Relaxed structures from a DFT study of O on N's site in a stack of amorphous Al2O3 between TiN(001) electrodes with 5.2 more O per nm²

They can include metastable forms and reference structures, such as a clean host or a free molecule. Learned potentials proposed many of the starting structures, and made any amorphous part.

A periodic cell (Al68N64O115Ti65), relaxed in r2SCAN:
312
Lattice="10.79 0 0 0 10.79 0 0.1492 -0.0123 27.499" pbc="T T T"
Ti 8.82 4.152 0.01
N 0.966 0.538 0.137
N 9.305 2.176 0.133
N 2.663 2.977 0.148
N 6.798 3.82 0.141
N 0.165 4.607 0.107
Ti 2.307 5.027 0.072
N 4.319 5.463 0.097
N 8.477 6.35 0.115
Ti 10.616 6.846 0.086
Ti 8.056 8.48 0.063
N 7.622 10.46 0.145
N 5.145 1.316 0.152
N 1.831 7.155 0.238
N 5.938 7.952 0.193
N 10.115 8.84 0.184
N 3.489 9.613 0.206
N 8.87 4.233 2.136
N 9.702 0.1 2.204
Ti 0.979 0.531 2.232
N 3.067 0.914 2.211
Ti 5.141 1.34 2.221
N 7.214 1.747 2.201
Ti 9.291 2.138 2.218
N 0.581 2.575 2.189
Ti 2.684 2.967 2.225
N 4.725 3.399 2.229
Ti 6.767 3.792 2.213
Ti 0.173 4.608 2.197
N 2.243 5.055 2.188
Ti 4.326 5.458 2.244
N 6.383 5.893 2.165
Ti 8.448 6.316 2.196
N 10.539 6.733 2.188
N 3.897 7.552 2.23
Ti 5.923 7.979 2.225
N 8.038 8.399 2.179
N 1.409 9.235 2.224
Ti 3.485 9.64 2.236
N 5.553 10.049 2.212
Ti 7.625 10.488 2.232
Ti 1.858 7.164 2.256
Ti 10.124 8.856 2.258
Ti 9.709 0.095 4.337
N 0.988 0.502 4.331
N 5.144 1.328 4.333
Ti 7.222 1.744 4.347
N 9.292 2.161 4.32
N 2.651 2.989 4.331
N 6.798 3.821 4.331
Ti 8.873 4.24 4.316
N 0.158 4.653 4.318
Ti 2.23 5.062 4.316
N 4.31 5.478 4.341
Ti 6.387 5.894 4.324
N 8.459 6.315 4.316
Ti 10.529 6.727 4.298
N 1.817 7.141 4.349
N 5.969 7.969 4.332
Ti 8.042 8.392 4.307
Ti 1.403 9.218 4.338
N 3.478 9.628 4.341
N 7.632 10.464 4.338
Ti 3.066 0.911 4.356
Ti 0.574 2.577 4.357
Ti 4.73 3.405 4.368
Ti 3.892 7.553 4.375
N 10.12 8.808 4.351
Ti 5.555 10.039 4.351
Ti 0.985 0.472 6.425
Ti 5.148 1.317 6.398
Ti 9.305 2.146 6.417
Ti 2.64 2.983 6.434
Ti 0.152 4.687 6.421
Ti 4.291 5.479 6.438
Ti 8.487 6.345 6.422
Ti 5.998 7.981 6.415
Ti 3.477 9.629 6.438
Ti 7.651 10.448 6.441
N 9.713 0.083 6.465
N 3.065 0.91 6.5
N 7.224 1.738 6.487
N 0.573 2.583 6.493
N 4.721 3.401 6.498
Ti 6.803 3.824 6.461
N 8.879 4.243 6.479
N 2.221 5.066 6.481
N 6.391 5.902 6.479
N 10.522 6.732 6.451
Ti 1.768 7.148 6.456
N 3.894 7.554 6.501
N 8.047 8.392 6.481
Ti 10.107 8.796 6.467
N 1.397 9.212 6.474
N 5.56 10.043 6.485
N 1.039 0.497 8.506
O 5.133 1.318 8.461
N 9.299 2.157 8.497
N 2.65 2.976 8.513
N 6.81 3.804 8.499
N 4.308 5.466 8.528
N 8.448 6.341 8.51
N 1.778 7.126 8.488
N 5.996 7.978 8.525
N 10.095 8.797 8.54
N 3.484 9.625 8.505
N 7.646 10.462 8.541
Ti 4.638 3.448 8.648
N 0.131 4.689 8.567
Ti 2.979 0.868 8.695
Ti 7.343 1.697 8.674
Ti 0.58 2.583 8.685
Ti 8.898 4.248 8.655
Ti 6.457 5.964 8.689
Ti 3.904 7.568 8.653
Ti 5.552 9.956 8.749
Ti 2.149 5.096 8.761
Ti 1.416 9.168 8.819
Ti 9.79 0.088 8.888
Ti 8.014 8.444 8.885
Ti 10.433 6.771 8.988
O 7.152 1.928 10.458
O 4.843 3.603 10.499
O 8.64 4.136 10.547
O 2.497 5.177 10.527
O 6.279 5.597 10.497
O 3.921 7.311 10.536
O 1.571 8.985 10.526
O 5.504 9.964 10.54
O 10.025 0.167 10.566
O 3.13 0.937 10.601
O 0.572 2.633 10.596
O 10.118 6.9 10.705
Al 6.758 3.779 10.823
Al 4.406 5.539 10.793
O 7.88 8.522 10.8
Al 9.998 3.464 11.5
Al 1.974 1.914 11.632
Al 2.644 8.097 11.579
Al 4.37 0.156 11.756
Al 9.235 7.957 11.848
Al 6.835 9.638 11.948
Al 7.328 1.48 12.234
O 2.677 3.382 12.26
Al 1.906 4.998 12.301
Al 10.099 0.071 12.396
O 9.085 2.257 12.437
O 3.593 9.388 12.358
O 8.265 10.67 12.36
O 5.982 0.328 12.53
O 6.382 3.107 12.498
O 0.156 4.561 12.471
O 4.475 5.242 12.528
O 10.428 9.084 12.533
O 1.978 6.795 12.552
O 1.035 0.885 12.69
Al 4.497 3.325 12.715
O 4.017 1.492 12.951
O 6.045 8.569 13.226
O 8.608 7.768 13.521
Al 4.394 8.766 13.811
O 10.03 0.547 14.244
Al 9.293 2.459 14.195
Al 10.414 8.338 14.167
O 8.948 4.249 14.315
O 1.919 4.952 14.308
Al 4.821 5.64 14.305
Al 10.775 4.647 14.357
O 10.704 6.548 14.447
Al 1.952 6.859 14.441
O 3.831 7.185 14.392
O 1.465 8.629 14.413
Al 0.972 1.26 14.489
O 4.418 3.864 14.511
O 6.549 6.118 14.513
Al 7.114 7.957 14.526
O 0.173 2.838 14.602
Al 4.034 1.057 14.679
O 2.575 2.002 14.911
O 3.84 10.069 14.922
O 7.998 1.603 15.025
Al 2.801 3.693 15.249
Al 7.818 5.146 15.276
O 7.408 9.707 15.31
Al 8.853 10.701 15.409
Al 2.265 9.54 15.65
O 9.872 9.083 15.69
O 1.328 0.184 15.9
O 5.207 1.486 15.929
Al 6.752 2.278 15.986
O 1.527 6.837 16.213
O 6.084 7.967 16.192
O 6.96 3.98 16.273
O 8.682 6.34 16.312
Al 10.54 6.456 16.28
O 10.702 4.716 16.358
O 4.368 5.549 16.498
O 2.351 3.706 17.003
Al 6.902 9.361 16.974
Al 5.457 6.682 17.172
O 2.789 8.822 17.202
O 8.893 0.111 17.253
Al 0.615 3.639 17.51
Al 9.799 9.246 17.477
Al 1.318 0.697 17.647
O 10.807 1.969 17.564
O 6.959 1.906 17.742
O 3.279 0.875 17.815
Al 5.088 1.432 17.822
Al 1.72 7.434 17.822
O 10.521 7.471 17.85
Al 3.608 4.694 17.872
Al 8.277 6.739 17.999
O 8.144 8.514 17.952
O 0.554 9.893 18.037
O 5.661 10.199 17.995
Al 6.861 3.846 18.147
O 6.735 5.863 18.137
O 4.861 3.342 18.171
Al 4.134 9.245 18.211
Al 9.005 1.679 18.271
O 8.719 3.536 18.37
O 2.361 5.896 18.493
O 4.717 7.589 18.504
O 0.377 3.969 19.319
O 9.184 6.16 19.468
O 1.468 0.724 19.555
Al 3.199 1.023 19.614
O 1.436 7.86 19.632
O 5.025 1.269 19.744
Al 9.451 4.406 19.694
O 4.322 5.273 19.795
Al 0.939 9.794 19.788
O 3.726 9.902 19.814
O 6.617 3.79 19.904
Al 10.444 7.426 19.892
O 9.201 1.236 20.037
Al 4.848 3.37 20.138
Al 5.275 6.89 20.104
O 9.992 9.208 20.085
O 3.061 2.774 20.182
Al 2.759 6.285 20.176
Al 5.644 10.31 20.24
O 6.204 8.522 20.379
Al 1.525 3.48 20.621
Al 8.829 10.341 21.006
O 3.751 7.467 21.094
O 7.098 0.162 21.18
O 1.859 5.145 21.206
O 8.911 3.897 21.321
O 6.544 6.202 21.275
O 1.663 9.783 21.427
Al 6.903 4.387 21.532
Al 9.638 2.121 21.645
O 10.638 6.857 21.638
Al 3.386 9.173 21.613
Al 6.968 7.856 21.814
O 0.558 2.675 21.853
O 5.338 3.462 21.925
O 4.889 10.105 21.931
O 8.484 8.702 22.038
O 9.892 0.329 22.249
Al 0.932 5.765 22.534
Al 6.03 0.408 22.68
Al 0.662 10.452 22.735
Al 9.745 7.798 22.865
O 7.285 4.632 23.282
O 4.717 1.378 23.439
O 9.032 2.449 23.397
O 1.631 0.923 23.524
Al 4.499 3.326 23.537
O 2.756 3.527 23.464
O 6.411 7.743 23.512
O 0.226 8.874 23.494
O 3.036 9.434 23.476
Al 1.242 2.715 23.616
Al 9.011 4.321 23.632
O 0.137 4.572 23.61
O 2.001 6.72 23.572
O 9.011 6.451 23.724
O 4.686 5.287 23.798
O 7.329 10.637 23.801
Al 3.301 0.376 23.986
Al 6.283 5.954 23.966
Al 1.824 8.371 24.216
Al 8.527 1.078 24.437
Al 3.238 5.852 24.558
Al 6.952 9.054 24.631
O 0.688 2.871 25.438
O 4.87 3.313 25.407
O 9.713 0.253 25.46
O 9.196 4.522 25.522
Al 0.333 4.758 25.501
Al 8.749 6.475 25.512
O 3.778 7.284 25.514
O 7.449 1.817 25.613
O 6.904 6.016 25.618
O 8.228 8.293 25.617
O 5.672 9.715 25.616
O 3.251 0.756 25.672
O 2.136 5.086 25.698
O 10.627 6.552 25.753
O 1.577 9.088 25.75
Ti 4.887 3.359 27.113
Ti 9.855 0.1 27.214
Ti 7.329 1.715 27.336
Ti 0.748 2.509 27.267
Ti 3.988 7.534 27.255
Ti 3.237 0.904 27.379
Ti 5.65 9.995 27.351
Ti 6.476 5.903 27.465
Ti 1.56 9.256 27.461

A periodic cell (Al68N64O115Ti65), relaxed in r2SCAN:
312
Lattice="10.79 0 0 0 10.79 0 0.1492 -0.0123 27.499" pbc="T T T"
Ti 8.833 4.162 0.066
N 0.17 4.585 0.128
Ti 2.305 5.011 0.103
N 4.322 5.451 0.112
N 8.482 6.34 0.134
Ti 10.614 6.838 0.123
Ti 8.062 8.466 0.1
N 0.971 0.529 0.18
N 5.149 1.309 0.156
N 9.309 2.16 0.165
N 2.663 2.964 0.17
N 6.795 3.809 0.161
N 5.939 7.95 0.214
N 10.12 8.833 0.216
N 3.494 9.604 0.228
N 7.624 10.457 0.169
N 1.834 7.15 0.266
N 3.076 0.903 2.242
Ti 5.14 1.333 2.173
N 7.21 1.736 2.237
Ti 9.302 2.122 2.247
N 0.584 2.559 2.234
Ti 6.767 3.771 2.246
N 8.871 4.219 2.164
Ti 0.178 4.583 2.232
N 2.247 5.042 2.211
N 6.385 5.879 2.182
Ti 8.434 6.306 2.225
N 10.542 6.72 2.214
Ti 5.923 7.962 2.248
N 8.041 8.392 2.204
N 5.555 10.047 2.243
N 9.703 0.088 2.253
Ti 0.978 0.529 2.258
Ti 2.694 2.951 2.258
N 4.728 3.382 2.266
Ti 4.336 5.449 2.258
Ti 1.878 7.15 2.284
N 3.901 7.541 2.251
Ti 10.13 8.858 2.298
N 1.413 9.226 2.266
Ti 3.493 9.644 2.263
Ti 7.611 10.481 2.265
N 5.143 1.318 4.292
Ti 8.881 4.212 4.329
N 0.169 4.632 4.341
Ti 2.247 5.051 4.338
Ti 6.384 5.85 4.333
N 8.459 6.29 4.338
Ti 10.534 6.701 4.311
N 5.973 7.963 4.346
Ti 8.037 8.368 4.325
Ti 9.69 0.097 4.402
N 0.998 0.493 4.363
Ti 3.123 0.912 4.438
Ti 7.152 1.724 4.428
N 9.286 2.148 4.351
Ti 0.606 2.564 4.417
N 2.665 2.973 4.358
Ti 4.742 3.33 4.44
N 6.797 3.795 4.361
N 4.319 5.456 4.364
N 1.826 7.127 4.354
Ti 3.907 7.56 4.393
N 10.113 8.796 4.367
Ti 1.402 9.212 4.41
N 3.49 9.626 4.358
Ti 5.55 10.098 4.423
N 7.622 10.456 4.358
Ti 0.158 4.658 6.433
Ti 8.485 6.3 6.437
Ti 1.776 7.109 6.439
Ti 6.035 7.912 6.425
Ti 3.582 9.645 6.439
Ti 7.583 10.476 6.441
N 9.681 0.06 6.537
Ti 0.948 0.47 6.483
N 3.012 0.882 6.506
N 7.283 1.743 6.508
Ti 9.325 2.161 6.46
N 0.602 2.572 6.529
Ti 2.703 2.975 6.452
N 4.714 3.465 6.527
Ti 6.769 3.756 6.477
N 8.882 4.216 6.506
N 2.24 5.052 6.505
Ti 4.313 5.514 6.472
N 6.401 5.859 6.495
N 10.526 6.702 6.461
N 3.905 7.557 6.505
N 8.038 8.366 6.503
Ti 10.06 8.739 6.454
N 1.401 9.183 6.478
N 5.585 9.962 6.502
Ti 3.177 0.877 8.482
N 9.293 2.134 8.521
N 2.674 2.971 8.534
N 6.814 3.793 8.547
N 4.336 5.471 8.544
N 8.455 6.312 8.528
N 1.775 7.114 8.514
N 6.003 7.956 8.533
N 10.087 8.769 8.529
Ti 1.412 9.069 8.486
N 3.508 9.606 8.497
Ti 9.619 0.074 8.643
N 1.034 0.431 8.619
O 5.104 1.327 8.604
Ti 7.212 1.698 8.633
Ti 0.646 2.615 8.637
Ti 4.654 3.383 8.6
N 0.15 4.656 8.618
Ti 3.956 7.594 8.62
Ti 5.579 10.006 8.641
N 7.636 10.446 8.569
Ti 8.915 4.182 8.664
Ti 2.172 5.103 8.739
Ti 6.481 5.924 8.7
Ti 8.003 8.421 8.873
Ti 10.428 6.738 9.008
O 7.083 1.899 10.485
O 2.505 5.22 10.523
O 6.324 5.595 10.501
O 3.925 7.343 10.519
O 1.549 9.13 10.5
Ti 1.059 0.112 10.558
O 10.016 0.148 10.585
O 2.954 0.85 10.582
O 0.695 2.481 10.648
O 4.835 3.633 10.576
O 8.669 4.057 10.57
O 5.524 10.055 10.552
O 10.131 6.938 10.733
Al 6.774 3.756 10.787
Al 4.433 5.568 10.767
O 7.838 8.519 10.808
Al 10.054 3.356 11.454
Al 2.632 8.11 11.49
Al 4.351 0.122 11.66
Al 9.194 7.975 11.841
Al 2.261 2.037 11.85
Al 6.712 9.6 11.918
Al 7.153 1.463 12.241
Al 1.821 5.113 12.226
O 3.545 9.397 12.307
O 8.07 10.682 12.335
Al 9.805 0.157 12.437
O 9.165 2.121 12.425
O 2.706 3.592 12.354
O 0.124 4.547 12.409
O 6.412 3.119 12.535
O 4.576 5.367 12.524
O 1.913 6.881 12.508
O 10.333 9.191 12.529
O 1.105 0.818 12.567
Al 4.566 3.504 12.612
O 5.808 0.298 12.747
O 3.901 1.581 12.692
O 6.008 8.523 13.208
O 8.598 7.795 13.527
Al 4.357 8.764 13.757
O 10.038 0.522 14.232
Al 9.305 2.47 14.181
Al 10.386 8.386 14.16
O 8.953 4.239 14.275
Al 10.766 4.669 14.304
O 1.863 5.009 14.257
Al 4.81 5.677 14.344
O 4.395 3.881 14.446
O 10.689 6.584 14.417
Al 1.922 6.899 14.417
O 3.78 7.213 14.372
O 1.434 8.671 14.415
Al 4.144 1.039 14.473
Al 0.978 1.195 14.451
O 0.22 2.816 14.524
O 6.557 6.13 14.511
Al 7.095 7.96 14.52
O 2.611 1.919 14.71
O 3.832 10.088 14.84
O 8.04 1.605 15.045
Al 2.729 3.633 15.027
Al 7.823 5.15 15.251
O 7.407 9.72 15.307
Al 8.859 10.702 15.449
Al 2.296 9.559 15.641
O 9.867 9.104 15.705
O 5.196 1.502 15.826
O 1.343 0.198 15.892
Al 6.746 2.277 15.955
O 6.969 3.975 16.234
O 1.524 6.829 16.195
O 6.082 7.967 16.188
O 10.682 4.711 16.298
O 8.692 6.342 16.284
Al 10.537 6.462 16.251
O 4.415 5.59 16.394
O 2.322 3.683 16.805
Al 6.897 9.353 16.967
Al 5.493 6.674 17.182
O 2.832 8.803 17.178
O 8.904 0.115 17.28
Al 0.614 3.631 17.436
O 10.823 1.961 17.53
Al 9.814 9.236 17.504
Al 1.345 0.7 17.641
Al 3.571 4.651 17.64
O 6.887 1.919 17.706
O 3.255 0.94 17.792
Al 5.058 1.447 17.779
Al 1.75 7.407 17.804
O 10.523 7.46 17.83
O 8.144 8.506 17.944
Al 8.305 6.731 17.981
O 0.593 9.881 18.02
O 5.645 10.19 17.952
O 4.812 3.406 18.14
Al 6.859 3.84 18.121
O 6.776 5.833 18.093
Al 4.165 9.198 18.223
Al 9.061 1.67 18.278
O 8.722 3.499 18.341
O 2.461 5.853 18.445
O 4.755 7.553 18.53
O 0.396 3.963 19.253
O 9.209 6.139 19.448
O 1.475 0.732 19.547
Al 3.212 1.043 19.601
O 1.458 7.802 19.605
O 5.029 1.263 19.693
Al 9.462 4.381 19.658
Al 0.956 9.798 19.777
O 3.718 9.904 19.79
O 6.607 3.809 19.878
Al 10.462 7.407 19.898
O 9.229 1.222 20.031
O 4.363 5.313 19.97
O 10.006 9.199 20.045
Al 4.822 3.48 20.142
O 3.07 2.789 20.182
Al 2.795 6.265 20.168
Al 5.276 6.906 20.181
Al 5.643 10.345 20.248
O 6.199 8.549 20.418
Al 1.523 3.486 20.59
Al 8.848 10.34 21.008
O 3.735 7.5 21.107
O 7.111 0.173 21.19
O 1.828 5.152 21.171
O 8.91 3.862 21.271
O 6.606 6.221 21.285
O 1.66 9.772 21.415
Al 6.938 4.382 21.519
Al 9.652 2.123 21.648
O 10.643 6.866 21.646
Al 3.385 9.194 21.617
O 0.569 2.692 21.838
Al 7.009 7.872 21.828
O 5.372 3.457 21.929
O 4.863 10.172 21.919
O 8.524 8.718 22.035
O 9.919 0.329 22.242
Al 0.938 5.763 22.533
Al 6.039 0.43 22.693
Al 0.687 10.451 22.745
Al 9.77 7.807 22.889
O 7.318 4.636 23.276
O 9.05 2.446 23.402
O 1.653 0.946 23.507
O 4.733 1.397 23.469
Al 4.521 3.342 23.54
O 2.771 3.569 23.471
O 6.438 7.757 23.52
O 0.257 8.877 23.51
O 3.038 9.449 23.48
Al 1.256 2.74 23.611
O 0.145 4.568 23.617
O 2.011 6.708 23.575
Al 9.021 4.309 23.691
O 9.028 6.47 23.748
O 4.712 5.298 23.802
O 7.339 10.641 23.81
Al 3.314 0.391 23.995
Al 6.313 5.959 23.971
Al 1.858 8.358 24.243
Al 8.541 1.078 24.453
Al 3.242 5.823 24.562
Al 6.968 9.059 24.654
O 0.697 2.867 25.444
O 4.872 3.325 25.414
O 9.72 0.248 25.48
O 9.21 4.521 25.54
Al 0.34 4.761 25.524
Al 8.76 6.48 25.537
O 3.755 7.279 25.519
O 7.464 1.825 25.621
O 6.917 6.014 25.629
O 8.236 8.298 25.643
O 5.673 9.713 25.624
O 3.238 0.751 25.684
O 2.139 5.081 25.719
O 10.637 6.55 25.783
O 1.584 9.087 25.771
Ti 4.89 3.363 27.121
Ti 9.854 0.085 27.237
Ti 7.349 1.719 27.346
Ti 0.745 2.508 27.272
Ti 3.984 7.522 27.266
Ti 3.227 0.893 27.393
Ti 5.657 9.975 27.362
Ti 6.487 5.887 27.487
Ti 1.56 9.236 27.484
